Relaxed crystal structures

Ca8HoCr7F40 (P-1), relaxed in r2SCAN+U:
{"group": "P-1", "cell": {"a": 9.029, "b": 9.958, "c": 10.069, "alpha": 81.19, "beta": 71.21, "gamma": 71.43}, "sites": [["Ca", "2i", 0.0007, 0.5972, 0.1482], ["Ca", "2i", 0.0008, 0.8933, 0.358], ["Ca", "2i", 0.4833, 0.1515, 0.1069], ["Ca", "2i", 0.4949, 0.3541, 0.3983], ["Ho", "1a", 0, 0, 0], ["Cr", "1e", 0.5, 0.5, 0], ["Cr", "1f", 0.5, 0, 0.5], ["Cr", "1g", 0, 0.5, 0.5], ["Cr", "2i", 0.0102, 0.7446, 0.7403], ["Cr", "2i", 0.4989, 0.2501, 0.7506], ["F", "2i", 0.0016, 0.1252, 0.4185], ["F", "2i", 0.0088, 0.58, 0.661], ["F", "2i", 0.0102, 0.9089, 0.8164], ["F", "2i", 0.0148, 0.6215, 0.9084], ["F", "2i", 0.0235, 0.1721, 0.8469], ["F", "2i", 0.0239, 0.6567, 0.3694], ["F", "2i", 0.2181, 0.205, 0.1913], ["F", "2i", 0.2273, 0.4193, 0.4522], ["F", "2i", 0.2384, 0.693, 0.6748], ["F", "2i", 0.2534, 0.9131, 0.9618], ["F", "2i", 0.2699, 0.3253, 0.8006], ["F", "2i", 0.27, 0.55, 0.0635], ["F", "2i", 0.2706, 0.0451, 0.5653], ["F", "2i", 0.2724, 0.8257, 0.298], ["F", "2i", 0.4817, 0.0911, 0.8835], ["F", "2i", 0.4846, 0.5909, 0.3828], ["F", "2i", 0.4896, 0.1314, 0.3398], ["F", "2i", 0.4932, 0.1635, 0.5904], ["F", "2i", 0.4975, 0.6291, 0.8374], ["F", "2i", 0.4989, 0.662, 0.0887]]}

Ca8Cr7AsF40 (P-1), relaxed in r2SCAN+U:
{"group": "P-1", "cell": {"a": 9.001, "b": 9.949, "c": 10.011, "alpha": 81.06, "beta": 71.21, "gamma": 71.36}, "sites": [["Ca", "2i", 0.0003, 0.0996, 0.6473], ["Ca", "2i", 0.0006, 0.3956, 0.8561], ["Ca", "2i", 0.4906, 0.6497, 0.6052], ["Ca", "2i", 0.4975, 0.8536, 0.8979], ["Cr", "1a", 0, 0, 0], ["Cr", "1e", 0.5, 0.5, 0], ["Cr", "1f", 0.5, 0, 0.5], ["Cr", "2i", 0.0054, 0.2464, 0.2442], ["Cr", "2i", 0.4992, 0.75, 0.2504], ["As", "1g", 0, 0.5, 0.5], ["F", "2i", 0.0035, 0.0827, 0.1622], ["F", "2i", 0.0064, 0.6224, 0.9157], ["F", "2i", 0.0071, 0.4102, 0.3226], ["F", "2i", 0.0134, 0.1194, 0.4096], ["F", "2i", 0.0178, 0.1592, 0.8686], ["F", "2i", 0.0204, 0.6665, 0.3545], ["F", "2i", 0.224, 0.7035, 0.6863], ["F", "2i", 0.2288, 0.9249, 0.9521], ["F", "2i", 0.2346, 0.195, 0.1759], ["F", "2i", 0.2396, 0.4207, 0.4596], ["F", "2i", 0.2701, 0.0482, 0.5664], ["F", "2i", 0.2703, 0.5462, 0.0653], ["F", "2i", 0.2699, 0.824, 0.3004], ["F", "2i", 0.2717, 0.3242, 0.7987], ["F", "2i", 0.4837, 0.5901, 0.3836], ["F", "2i", 0.4856, 0.0903, 0.8827], ["F", "2i", 0.4907, 0.6314, 0.8386], ["F", "2i", 0.4924, 0.1311, 0.3383], ["F", "2i", 0.4942, 0.6635, 0.0897], ["F", "2i", 0.4978, 0.1628, 0.5884]]}

K8Na4Sc2Sb(AsF6)F18 (P4/mmm), no spin, relaxed in r2SCAN+U:
{"group": "P4/mmm", "cell": {"a": 8.549, "c": 8.551}, "sites": [["As", "1a", 0, 0, 0], ["Sb", "1c", 0.5, 0.5, 0], ["Sc", "2e", 0, 0.5, 0.5], ["Na", "2f", 0, 0.5, 0], ["Na", "1b", 0, 0, 0.5], ["Na", "1d", 0.5, 0.5, 0.5], ["K", "8r", 0.2464, 0.2464, 0.2535], ["F", "4l", 0.2387, 0, 0], ["F", "2g", 0, 0, 0.2408], ["F", "4n", 0.2477, 0.5, 0], ["F", "2h", 0.5, 0.5, 0.2523], ["F", "4i", 0, 0.5, 0.265], ["F", "4o", 0.235, 0.5, 0.5], ["F", "4m", 0.2634, 0, 0.5]]}

TlCa8Cr7F40 (P-1), relaxed in r2SCAN+U:
{"group": "P-1", "cell": {"a": 9.004, "b": 9.955, "c": 10.056, "alpha": 81.2, "beta": 71.25, "gamma": 71.46}, "sites": [["Tl", "1a", 0, 0, 0], ["Ca", "2i", 0.0003, 0.5971, 0.1481], ["Ca", "2i", 0.001, 0.8947, 0.3576], ["Ca", "2i", 0.484, 0.1504, 0.1062], ["Ca", "2i", 0.4966, 0.3547, 0.3991], ["Cr", "1e", 0.5, 0.5, 0], ["Cr", "1f", 0.5, 0, 0.5], ["Cr", "1g", 0, 0.5, 0.5], ["Cr", "2i", 0.0098, 0.7448, 0.7408], ["Cr", "2i", 0.4988, 0.25, 0.7506], ["F", "2i", 0.0058, 0.1245, 0.4173], ["F", "2i", 0.0133, 0.4137, 0.3336], ["F", "2i", 0.0171, 0.6204, 0.9078], ["F", "2i", 0.0217, 0.6578, 0.3698], ["F", "2i", 0.0271, 0.1714, 0.8448], ["F", "2i", 0.0365, 0.9034, 0.8062], ["F", "2i", 0.2186, 0.1926, 0.1807], ["F", "2i", 0.2281, 0.4272, 0.4627], ["F", "2i", 0.2374, 0.6807, 0.6655], ["F", "2i", 0.2492, 0.9169, 0.979], ["F", "2i", 0.2696, 0.3261, 0.8015], ["F", "2i", 0.27, 0.5487, 0.0644], ["F", "2i", 0.2706, 0.0461, 0.5617], ["F", "2i", 0.2725, 0.8261, 0.2991], ["F", "2i", 0.4807, 0.0909, 0.8832], ["F", "2i", 0.4846, 0.5911, 0.3819], ["F", "2i", 0.4917, 0.1641, 0.5904], ["F", "2i", 0.4929, 0.131, 0.338], ["F", "2i", 0.4955, 0.6305, 0.8377], ["F", "2i", 0.498, 0.6626, 0.0885]]}

Ca8AlCr7F40 (P-1), relaxed in r2SCAN+U:
{"group": "P-1", "cell": {"a": 8.935, "b": 9.881, "c": 9.9, "alpha": 81.24, "beta": 71.27, "gamma": 71.42}, "sites": [["Ca", "2i", 0, 0.147, 0.6057], ["Ca", "2i", 0.0006, 0.6497, 0.1013], ["Ca", "2i", 0.4913, 0.8994, 0.855], ["Ca", "2i", 0.4979, 0.6031, 0.6478], ["Al", "1a", 0, 0, 0], ["Cr", "1e", 0.5, 0.5, 0], ["Cr", "1f", 0.5, 0, 0.5], ["Cr", "1g", 0, 0.5, 0.5], ["Cr", "2i", 0.0046, 0.247, 0.2478], ["Cr", "2i", 0.4997, 0.25, 0.7502], ["F", "2i", 0.0032, 0.1541, 0.0876], ["F", "2i", 0.004, 0.336, 0.4108], ["F", "2i", 0.0098, 0.8761, 0.1547], ["F", "2i", 0.0113, 0.3676, 0.6622], ["F", "2i", 0.0115, 0.9117, 0.6168], ["F", "2i", 0.0178, 0.4086, 0.1149], ["F", "2i", 0.2176, 0.9505, 0.9352], ["F", "2i", 0.2263, 0.6802, 0.705], ["F", "2i", 0.2309, 0.4534, 0.4312], ["F", "2i", 0.2356, 0.1753, 0.2002], ["F", "2i", 0.2693, 0.294, 0.818], ["F", "2i", 0.2701, 0.0755, 0.5507], ["F", "2i", 0.2699, 0.5743, 0.0528], ["F", "2i", 0.2701, 0.7942, 0.3173], ["F", "2i", 0.4824, 0.84, 0.6336], ["F", "2i", 0.4873, 0.3386, 0.1324], ["F", "2i", 0.4878, 0.3818, 0.5885], ["F", "2i", 0.4883, 0.882, 0.0882], ["F", "2i", 0.492, 0.4152, 0.8389], ["F", "2i", 0.4942, 0.9149, 0.3382]]}

Ca8Cr7SbF40 (P-1), relaxed in r2SCAN+U:
{"group": "P-1", "cell": {"a": 9.011, "b": 9.957, "c": 10.079, "alpha": 81.28, "beta": 71.17, "gamma": 71.6}, "sites": [["Ca", "2i", 0.0005, 0.0963, 0.6483], ["Ca", "2i", 0.0015, 0.3935, 0.8591], ["Ca", "2i", 0.482, 0.6509, 0.6065], ["Ca", "2i", 0.4958, 0.855, 0.8992], ["Cr", "1a", 0, 0, 0], ["Cr", "1e", 0.5, 0.5, 0], ["Cr", "1f", 0.5, 0, 0.5], ["Cr", "2i", 0.0113, 0.2442, 0.2399], ["Cr", "2i", 0.4984, 0.7501, 0.2507], ["Sb", "1g", 0, 0.5, 0.5], ["F", "2i", 0.0049, 0.6249, 0.9173], ["F", "2i", 0.0134, 0.9141, 0.8334], ["F", "2i", 0.018, 0.1207, 0.4073], ["F", "2i", 0.0242, 0.157, 0.8704], ["F", "2i", 0.0284, 0.6723, 0.3419], ["F", "2i", 0.039, 0.4031, 0.3049], ["F", "2i", 0.2165, 0.6923, 0.6808], ["F", "2i", 0.2276, 0.9259, 0.9638], ["F", "2i", 0.2384, 0.1798, 0.1642], ["F", "2i", 0.2527, 0.4121, 0.4802], ["F", "2i", 0.2693, 0.8266, 0.302], ["F", "2i", 0.27, 0.0489, 0.5636], ["F", "2i", 0.2706, 0.5453, 0.061], ["F", "2i", 0.273, 0.3265, 0.7998], ["F", "2i", 0.4797, 0.5912, 0.383], ["F", "2i", 0.4845, 0.0912, 0.8819], ["F", "2i", 0.4905, 0.6643, 0.0907], ["F", "2i", 0.493, 0.6308, 0.8383], ["F", "2i", 0.4974, 0.1297, 0.3374], ["F", "2i", 0.4983, 0.1623, 0.5888]]}

Ca8InCr7F40 (P-1), relaxed in r2SCAN+U:
{"group": "P-1", "cell": {"a": 9.008, "b": 9.951, "c": 10.022, "alpha": 81.12, "beta": 71.22, "gamma": 71.39}, "sites": [["Ca", "2i", 0.0004, 0.5991, 0.1476], ["Ca", "2i", 0.0005, 0.895, 0.3566], ["Ca", "2i", 0.4889, 0.1502, 0.1057], ["Ca", "2i", 0.4969, 0.3537, 0.3979], ["In", "1a", 0, 0, 0], ["Cr", "1e", 0.5, 0.5, 0], ["Cr", "1f", 0.5, 0, 0.5], ["Cr", "1g", 0, 0.5, 0.5], ["Cr", "2i", 0.0065, 0.7461, 0.7435], ["Cr", "2i", 0.4993, 0.25, 0.7504], ["F", "2i", 0.0055, 0.5822, 0.6617], ["F", "2i", 0.0058, 0.1228, 0.416], ["F", "2i", 0.0062, 0.9104, 0.8219], ["F", "2i", 0.0141, 0.6199, 0.9093], ["F", "2i", 0.0177, 0.6589, 0.369], ["F", "2i", 0.0191, 0.1687, 0.8535], ["F", "2i", 0.2225, 0.2046, 0.1872], ["F", "2i", 0.2286, 0.4246, 0.451], ["F", "2i", 0.2353, 0.6957, 0.6759], ["F", "2i", 0.2449, 0.92, 0.9569], ["F", "2i", 0.2705, 0.0456, 0.5668], ["F", "2i", 0.2699, 0.3232, 0.8006], ["F", "2i", 0.2701, 0.5487, 0.066], ["F", "2i", 0.2716, 0.8235, 0.2987], ["F", "2i", 0.4845, 0.0901, 0.8832], ["F", "2i", 0.4863, 0.5902, 0.3825], ["F", "2i", 0.4888, 0.1319, 0.3395], ["F", "2i", 0.4934, 0.6305, 0.8381], ["F", "2i", 0.4949, 0.1633, 0.5896], ["F", "2i", 0.4986, 0.6625, 0.0884]]}

Ca8GaCr7F40 (P-1), relaxed in r2SCAN+U:
{"group": "P-1", "cell": {"a": 8.96, "b": 9.92, "c": 9.923, "alpha": 81.13, "beta": 71.32, "gamma": 71.3}, "sites": [["Ca", "2i", 0.0001, 0.102, 0.6477], ["Ca", "2i", 0, 0.3967, 0.8529], ["Ca", "2i", 0.4979, 0.8532, 0.8976], ["Ca", "2i", 0.4994, 0.6473, 0.6028], ["Ga", "1a", 0, 0, 0], ["Cr", "1e", 0.5, 0.5, 0], ["Cr", "1f", 0.5, 0, 0.5], ["Cr", "1g", 0, 0.5, 0.5], ["Cr", "2i", 0.0013, 0.2499, 0.2501], ["Cr", "2i", 0.5, 0.2499, 0.7501], ["F", "2i", 0.0013, 0.0882, 0.1622], ["F", "2i", 0.0008, 0.4132, 0.3369], ["F", "2i", 0.0117, 0.1597, 0.8694], ["F", "2i", 0.0118, 0.6176, 0.911], ["F", "2i", 0.0122, 0.6615, 0.3678], ["F", "2i", 0.0137, 0.1175, 0.4112], ["F", "2i", 0.2257, 0.9318, 0.9509], ["F", "2i", 0.2291, 0.7018, 0.6792], ["F", "2i", 0.2303, 0.4299, 0.4519], ["F", "2i", 0.2318, 0.2019, 0.1796], ["F", "2i", 0.27, 0.0492, 0.5705], ["F", "2i", 0.27, 0.3199, 0.7979], ["F", "2i", 0.2701, 0.5485, 0.0713], ["F", "2i", 0.27, 0.8204, 0.2974], ["F", "2i", 0.486, 0.6327, 0.8393], ["F", "2i", 0.4874, 0.0888, 0.8826], ["F", "2i", 0.4884, 0.1322, 0.3386], ["F", "2i", 0.4875, 0.589, 0.3821], ["F", "2i", 0.4995, 0.3372, 0.9131], ["F", "2i", 0.4991, 0.8375, 0.4129]]}

Ca8YCr7F40 (P-1), relaxed in r2SCAN+U:
{"group": "P-1", "cell": {"a": 9.032, "b": 9.958, "c": 10.08, "alpha": 81.2, "beta": 71.19, "gamma": 71.45}, "sites": [["Ca", "2i", 0.0008, 0.5968, 0.1482], ["Ca", "2i", 0.0009, 0.893, 0.3583], ["Ca", "2i", 0.4826, 0.1517, 0.1071], ["Ca", "2i", 0.4946, 0.3542, 0.3983], ["Y", "1a", 0, 0, 0], ["Cr", "1e", 0.5, 0.5, 0], ["Cr", "1f", 0.5, 0, 0.5], ["Cr", "1g", 0, 0.5, 0.5], ["Cr", "2i", 0.0107, 0.7443, 0.7398], ["Cr", "2i", 0.4988, 0.2501, 0.7507], ["F", "2i", 0.0012, 0.1258, 0.419], ["F", "2i", 0.009, 0.5796, 0.661], ["F", "2i", 0.0111, 0.909, 0.8145], ["F", "2i", 0.0149, 0.6218, 0.9083], ["F", "2i", 0.0241, 0.1727, 0.8456], ["F", "2i", 0.0248, 0.6563, 0.3694], ["F", "2i", 0.2176, 0.205, 0.1916], ["F", "2i", 0.2272, 0.4186, 0.4525], ["F", "2i", 0.2389, 0.6924, 0.6743], ["F", "2i", 0.2543, 0.9121, 0.9628], ["F", "2i", 0.2698, 0.3256, 0.8008], ["F", "2i", 0.27, 0.55, 0.0632], ["F", "2i", 0.2706, 0.045, 0.5649], ["F", "2i", 0.2727, 0.8259, 0.298], ["F", "2i", 0.4813, 0.0912, 0.8836], ["F", "2i", 0.4846, 0.591, 0.3828], ["F", "2i", 0.49, 0.1313, 0.3397], ["F", "2i", 0.4928, 0.1636, 0.5906], ["F", "2i", 0.4979, 0.629, 0.8373], ["F", "2i", 0.499, 0.662, 0.0888]]}
